Relaxed structures: I-42d MgGeAs2(100) on R-3m MgCN2(01-12)

1 cell of MgGeAs2(100) on 4 of MgCN2(01-12), with [010] along [20-2-1]; the film is strained by +4.6% and −4.6% in the plane and −0.1% along its normal. The learned potential PET-MAD placed the film on the substrate, for up to three pairs of terminations. DFT then relaxed up to 6 Å on each side of the interface, with the rest of the substrate held and the rest of the film rigid, and the same atoms of each slab alone.

The interface (32 As, 28 C, 16 Ge, 44 Mg and 56 N atoms), relaxed in r2SCAN+rVV10:
176
Lattice="3.2429 5.0642 0 -9.7286 5.0642 0 0 0 56" pbc="T T F"
N -1.623 2.479 7.376
N -8.109 7.543 7.376
N -4.866 7.543 7.376
N -1.623 7.543 7.376
C -1.621 1.314 7.702
C -8.107 6.379 7.702
C -4.864 6.379 7.702
C -1.621 6.379 7.702
Mg -6.487 3.781 7.815
Mg -3.244 3.781 7.815
Mg -0.001 3.781 7.815
Mg -6.487 8.845 7.815
N -8.108 5.197 8.069
N -4.865 5.197 8.069
N -1.622 5.197 8.069
N 1.621 5.197 8.069
N -6.487 3.556 9.947
N -3.244 3.556 9.947
N -0.001 3.556 9.947
N -6.487 8.62 9.947
Mg -8.108 4.945 10.31
Mg -4.866 4.945 10.31
Mg -1.623 4.945 10.31
Mg 1.62 4.945 10.31
C -3.244 2.411 10.361
C -0.001 2.411 10.361
C -6.487 7.475 10.361
C -3.244 7.475 10.361
N -0.001 1.263 10.773
N -6.486 6.327 10.773
N -3.244 6.327 10.773
N -0.001 6.327 10.773
N -8.107 4.582 12.492
N -4.864 4.582 12.492
N -1.621 4.582 12.492
N 1.621 4.582 12.492
Mg 0 0.911 12.946
C -4.864 3.443 12.946
C -1.621 3.443 12.946
C 1.621 3.443 12.946
Mg -6.486 5.975 12.946
Mg -3.243 5.975 12.946
Mg 0 5.975 12.946
C -4.864 8.507 12.946
N -1.621 2.304 13.399
N -8.107 7.369 13.399
N -4.864 7.369 13.399
N -1.621 7.369 13.399
N 0 0.556 15.102
N -6.486 5.62 15.102
N -3.243 5.62 15.102
N 0 5.62 15.102
Mg -1.621 1.949 15.555
C -6.486 4.481 15.555
C -3.243 4.481 15.555
C 0 4.481 15.555
Mg -8.107 7.013 15.555
Mg -4.864 7.013 15.555
Mg -1.621 7.013 15.555
C -6.486 9.546 15.555
N -3.243 3.343 16.008
N 0 3.343 16.008
N -6.486 8.407 16.008
N -3.243 8.407 16.008
N -1.621 1.594 17.711
N -8.107 6.658 17.711
N -4.864 6.658 17.711
N -1.621 6.658 17.711
Mg -3.243 2.988 18.164
Mg 0 2.988 18.164
C -8.107 5.52 18.164
C -4.864 5.52 18.164
C -1.621 5.52 18.164
C 1.621 5.52 18.164
Mg -6.486 8.052 18.164
Mg -3.243 8.052 18.164
N -8.107 4.381 18.617
N -4.864 4.381 18.617
N -1.621 4.381 18.617
N 1.621 4.381 18.617
N -3.245 2.609 20.34
N 0.012 2.622 20.319
N -6.481 7.725 20.331
N -3.248 7.735 20.345
C -0.003 1.484 20.752
Mg -4.858 4.042 20.79
Mg -1.624 4.028 20.797
Mg 1.609 4.006 20.767
C 0.022 6.53 20.776
C -6.506 6.599 20.806
C -3.249 6.586 20.768
Mg -4.852 9.106 20.772
N -0.011 0.34 21.186
N -3.255 5.441 21.189
N 0.043 5.386 21.211
N -6.531 5.475 21.285
N -1.588 3.681 22.933
N -4.855 3.806 22.928
N -4.906 8.825 22.988
N 1.669 3.55 23.103
Mg -0.075 0.059 23.246
C -1.603 2.515 23.336
C -4.858 2.616 23.273
Mg -6.453 5.126 23.415
Mg -3.196 5.091 23.369
Mg -0.032 5.127 23.424
C -4.949 7.711 23.494
C 1.566 2.463 23.649
N -1.628 6.517 23.593
N -1.611 1.361 23.716
N -4.984 6.606 24.024
N -8.249 6.403 24.169
As -6.452 3.962 25.89
As -2.872 4.673 25.998
Ge -0.398 4.546 26.208
Mg -8.489 5.846 26.229
Mg -4.665 6.715 26.165
Ge -4.352 3.037 26.781
As -0.047 2.534 27.605
As -6.076 8.658 27.705
As -0.717 6.155 28.049
As -5.573 4.811 28.05
Mg -3.05 5.557 29.066
Ge 1.706 3.055 29.181
Mg -1.893 1.862 29.301
Ge -7.539 4.211 29.287
As -7.741 6.167 30.615
As 1.069 4.791 30.764
As -3.574 7.548 30.767
As -2.873 3.637 30.906
Mg -0.048 0.463 32.153
Ge -4.885 3.018 32.191
Ge -0.858 4.255 32.19
Mg -5.703 6.811 32.15
As -1.255 6.167 33.583
As -0.331 2.484 33.735
As -5.416 4.791 33.732
As -6.116 8.701 33.874
Mg -2.46 1.747 35.119
Mg -3.291 5.527 35.122
Ge 1.601 3.018 35.159
Ge -7.344 4.255 35.158
As -7.741 6.167 36.552
As 1.069 4.791 36.7
As -3.574 7.548 36.704
As -2.873 3.637 36.843
Mg -0.048 0.463 38.09
Ge -4.885 3.018 38.127
Ge -0.858 4.255 38.126
Mg -5.703 6.811 38.087
As -1.255 6.167 39.52
As -0.331 2.484 39.672
As -5.416 4.791 39.669
As -6.116 8.701 39.811
Mg -2.46 1.747 41.056
Ge 1.601 3.018 41.096
Ge -7.344 4.255 41.095
Mg -3.291 5.527 41.059
As -7.741 6.167 42.489
As 1.069 4.791 42.637
As -3.574 7.548 42.641
As -2.873 3.637 42.78
Mg -5.674 6.607 43.89
Mg -0.051 0.535 44.062
Ge -4.862 3.048 44.108
Ge -0.863 4.246 44.067
As -1.249 6.165 45.517
As -6.171 8.503 45.459
As -0.297 2.611 45.726
As -5.572 4.721 45.703
Mg -3.685 6.287 46.549
Mg -2.147 1.183 46.786
Ge -4.285 8.85 47.014
Ge 1.807 2.868 47.067
As -8.359 5.621 48.454
As 2.248 4.845 48.654

The strained slab of I-42d MgGeAs2(100) alone (32 As, 16 Ge and 16 Mg atoms), relaxed in r2SCAN+rVV10:
64
Lattice="3.2429 5.0642 0 -9.7286 5.0642 0 0 0 38.4" pbc="T T F"
As -2.966 6.859 7.274
As -2.578 4.433 7.451
Ge -0.388 4.641 8.722
Ge -4.574 3.025 8.811
Mg -4.989 6.974 8.896
Mg 2.17 5.494 9.084
As -0.2 2.633 10.133
As -5.408 4.842 10.205
As -0.926 6.314 10.394
As -6.082 8.816 10.363
Mg -3.173 5.592 11.634
Ge 1.661 3.041 11.688
Ge -7.277 4.359 11.699
Mg -2.138 1.917 11.777
As -7.66 6.241 13.108
As 1.151 4.865 13.257
As -3.493 7.622 13.26
As -2.792 3.711 13.399
Mg 0.033 0.536 14.646
Mg -5.622 6.885 14.644
Ge -4.804 3.092 14.684
Ge -0.777 4.329 14.683
As -1.174 6.241 16.077
As -0.25 2.558 16.229
As -5.335 4.865 16.225
As -6.035 8.775 16.368
Mg -2.379 1.821 17.612
Mg -3.21 5.601 17.615
Ge 1.682 3.092 17.652
Ge -7.263 4.329 17.651
As -7.66 6.241 19.045
As 1.151 4.865 19.194
As -3.493 7.622 19.197
As -2.792 3.711 19.336
Mg 0.033 0.536 20.583
Ge -4.804 3.092 20.621
Ge -0.777 4.329 20.62
Mg -5.622 6.885 20.58
As -1.174 6.241 22.013
As -0.25 2.558 22.166
As -5.335 4.865 22.162
As -6.035 8.775 22.305
Mg -2.379 1.821 23.549
Ge 1.682 3.092 23.589
Ge -7.263 4.329 23.588
Mg -3.21 5.601 23.552
As -7.66 6.241 24.982
As 1.151 4.865 25.131
As -3.493 7.622 25.134
As -2.792 3.711 25.273
Mg -5.592 6.681 26.384
Mg 0.03 0.609 26.555
Ge -4.781 3.122 26.601
Ge -0.782 4.32 26.56
As -1.168 6.239 28.01
As -6.089 8.577 27.952
As -0.215 2.685 28.219
As -5.491 4.795 28.196
Mg -3.604 6.361 29.043
Mg -2.066 1.256 29.279
Ge -4.204 8.924 29.508
Ge -7.84 8.006 29.56
As -8.278 5.695 30.947
As 2.329 4.919 31.148

The interface (32 As, 28 C, 16 Ge, 44 Mg and 56 N atoms), relaxed in r2SCAN+rVV10:
176
Lattice="3.2429 5.0642 0 -9.7286 5.0642 0 0 0 53.76" pbc="T T F"
N -1.623 2.479 6.529
N -8.109 7.543 6.529
N -4.866 7.543 6.529
N -1.623 7.543 6.529
C -1.621 1.314 6.855
C -8.107 6.379 6.855
C -4.864 6.379 6.855
C -1.621 6.379 6.855
Mg -6.487 3.781 6.969
Mg -3.244 3.781 6.969
Mg -0.001 3.781 6.969
Mg -6.487 8.845 6.969
N -8.108 5.197 7.223
N -4.865 5.197 7.223
N -1.622 5.197 7.223
N 1.621 5.197 7.223
N -6.487 3.556 9.101
N -3.244 3.556 9.101
N -0.001 3.556 9.101
N -6.487 8.62 9.101
C -3.244 2.411 9.515
C -0.001 2.411 9.515
Mg -8.108 4.945 9.464
Mg -4.866 4.945 9.464
Mg -1.623 4.945 9.464
Mg 1.62 4.945 9.464
C -6.487 7.475 9.515
C -3.244 7.475 9.515
N -0.001 1.263 9.927
N -6.486 6.327 9.927
N -3.244 6.327 9.927
N -0.001 6.327 9.927
N -8.107 4.582 11.646
N -4.864 4.582 11.646
N -1.621 4.582 11.646
N 1.621 4.582 11.646
Mg 0 0.911 12.099
C -4.864 3.443 12.099
C -1.621 3.443 12.099
C 1.621 3.443 12.099
Mg -6.486 5.975 12.099
Mg -3.243 5.975 12.099
Mg 0 5.975 12.099
C -4.864 8.507 12.099
N -1.621 2.304 12.552
N -8.107 7.369 12.552
N -4.864 7.369 12.552
N -1.621 7.369 12.552
N 0 0.556 14.256
N -6.486 5.62 14.256
N -3.243 5.62 14.256
N 0 5.62 14.256
Mg -1.621 1.949 14.709
C -6.486 4.481 14.709
C -3.243 4.481 14.709
C 0 4.481 14.709
Mg -8.107 7.013 14.709
Mg -4.864 7.013 14.709
Mg -1.621 7.013 14.709
C -6.486 9.546 14.709
N -3.243 3.343 15.162
N 0 3.343 15.162
N -6.486 8.407 15.162
N -3.243 8.407 15.162
N -1.621 1.594 16.865
N -8.107 6.658 16.865
N -4.864 6.658 16.865
N -1.621 6.658 16.865
Mg -3.243 2.988 17.318
Mg 0 2.988 17.318
C -8.107 5.52 17.318
C -4.864 5.52 17.318
C -1.621 5.52 17.318
C 1.621 5.52 17.318
Mg -6.486 8.052 17.318
Mg -3.243 8.052 17.318
N -8.107 4.381 17.771
N -4.864 4.381 17.771
N -1.621 4.381 17.771
N 1.621 4.381 17.771
N -3.246 2.627 19.485
N 0.013 2.605 19.506
N -6.48 7.738 19.495
N -3.258 7.728 19.482
Mg -4.862 4.029 19.907
Mg -1.613 4.007 19.943
C 0.011 6.543 19.902
C -6.496 6.592 19.912
C -3.255 6.578 19.895
Mg -4.883 9.117 19.945
C 0.015 1.479 19.992
Mg 1.635 4.027 19.982
N -6.509 5.444 20.325
N -3.257 5.43 20.311
N 0.023 5.394 20.319
N 0.022 0.357 20.48
N -1.611 3.732 22.142
N -4.884 3.782 22.06
N 1.577 3.65 22.234
N -4.827 8.791 22.179
C -4.88 2.597 22.419
Mg -6.466 5.09 22.398
Mg -3.249 5.17 22.44
C -1.609 2.548 22.509
Mg -0.014 5.155 22.457
C -4.878 7.649 22.614
C -8.054 7.592 22.711
Mg 0.016 0.064 22.792
N -1.627 6.503 22.755
N -1.621 1.391 22.863
N -4.958 6.511 23.063
N -7.922 6.468 23.206
Mg -6.336 6.797 24.814
Ge -3.242 3.838 24.858
As -6.679 9.192 25.684
As -5.873 4.581 26.122
As -1.374 3.199 26.156
As -2.111 5.606 26.166
Mg 1.142 3.149 27.313
Ge -8.109 4.264 27.323
Mg -3.193 1.796 27.509
Ge -4.124 5.528 27.623
As -8.623 6.092 28.891
As -4.517 7.518 28.875
As -3.592 3.758 29.135
As 0.431 4.887 29.13
Ge -0.842 0.486 30.437
Mg -5.679 3.042 30.399
Ge -1.626 4.314 30.436
Mg -6.51 6.822 30.396
As -1.229 2.402 31.829
As -2.153 6.085 31.981
As -6.796 8.842 31.978
As -6.096 4.932 32.12
Mg -3.267 1.758 33.365
Mg 0.807 3.042 33.368
Ge -8.111 4.314 33.404
Ge -4.085 5.551 33.405
As -4.472 7.466 34.798
As -3.553 3.778 34.947
As -8.639 6.085 34.95
As 0.389 4.932 35.089
Mg -5.679 3.042 36.336
Mg -6.51 6.822 36.333
Ge -0.842 0.486 36.373
Ge -1.626 4.314 36.372
As -1.229 2.402 37.766
As -2.153 6.085 37.918
As -6.796 8.842 37.915
As -6.096 4.932 38.057
Mg -3.267 1.758 39.302
Mg 0.807 3.042 39.305
Ge -8.111 4.314 39.341
Ge -4.085 5.551 39.342
As -4.472 7.466 40.735
As -3.553 3.778 40.883
As -8.639 6.085 40.887
As 0.389 4.932 41.026
Ge -0.842 0.486 42.31
Mg -5.679 3.042 42.273
Ge -1.626 4.314 42.309
Mg -6.51 6.822 42.27
As -1.253 2.394 43.736
As -5.986 4.932 43.944
As -2.132 6.091 43.864
As -6.806 8.861 43.856
Ge -7.998 4.23 45.127
Mg 0.791 3.038 45.29
Mg -3.332 1.86 45.373
Ge -3.988 5.48 45.364
As -4.759 7.392 46.656
Ge 2.431 5.27 46.78
As -8.337 5.992 46.844
As -3.335 3.874 47.018
Mg -5.831 3.599 47.127
As 0.294 4.87 47.191

The strained slab of I-42d MgGeAs2(100) alone (32 As, 16 Ge and 16 Mg atoms), relaxed in r2SCAN+rVV10:
64
Lattice="3.2429 5.0642 0 -9.7286 5.0642 0 0 0 36" pbc="T T F"
Ge -2.818 4.078 6.582
Mg -6.276 6.867 7.781
As -6.789 9.263 8.142
As -1.401 3.198 8.261
As -2.131 5.582 8.423
As -5.966 4.46 8.452
Mg -3.221 1.756 9.644
Mg 0.983 3.15 9.662
Ge -4.936 9.311 9.724
Ge -4.159 5.426 9.875
As -8.645 6.097 11.245
As -4.489 7.424 11.175
As -3.547 3.674 11.369
As 0.392 4.934 11.431
Ge -0.845 0.471 12.731
Mg -5.681 3.027 12.694
Ge -1.629 4.298 12.73
Mg -6.513 6.807 12.691
As -1.232 2.386 14.124
As -2.156 6.07 14.276
As -6.799 8.827 14.273
As -6.099 4.916 14.415
Mg -3.27 1.743 15.66
Mg 0.804 3.027 15.662
Ge -8.114 4.298 15.699
Ge -4.088 5.535 15.7
As -4.475 7.45 17.093
As -3.556 3.763 17.241
As -8.642 6.07 17.245
As 0.386 4.916 17.384
Mg -5.681 3.027 18.631
Mg -6.513 6.807 18.628
Ge -0.845 0.471 18.668
Ge -1.629 4.298 18.667
As -1.232 2.386 20.061
As -2.156 6.07 20.213
As -6.799 8.827 20.21
As -6.099 4.916 20.352
Mg -3.27 1.743 21.596
Mg 0.804 3.027 21.599
Ge -8.114 4.298 21.636
Ge -4.088 5.535 21.637
As -4.475 7.45 23.029
As -3.556 3.763 23.178
As -8.642 6.07 23.181
As 0.386 4.916 23.32
Ge -0.845 0.471 24.605
Mg -5.681 3.027 24.568
Ge -1.629 4.298 24.604
Mg -6.513 6.807 24.565
As -1.256 2.379 26.031
As -5.989 4.917 26.239
As -2.135 6.076 26.158
As -6.809 8.846 26.15
Ge -8.001 4.215 27.422
Mg 0.788 3.023 27.585
Mg -3.335 1.844 27.668
Ge -3.991 5.465 27.659
As -4.762 7.377 28.951
Ge 2.428 5.254 29.075
As -8.34 5.976 29.138
As -3.338 3.858 29.313
Mg -5.834 3.583 29.422
As 0.291 4.855 29.486
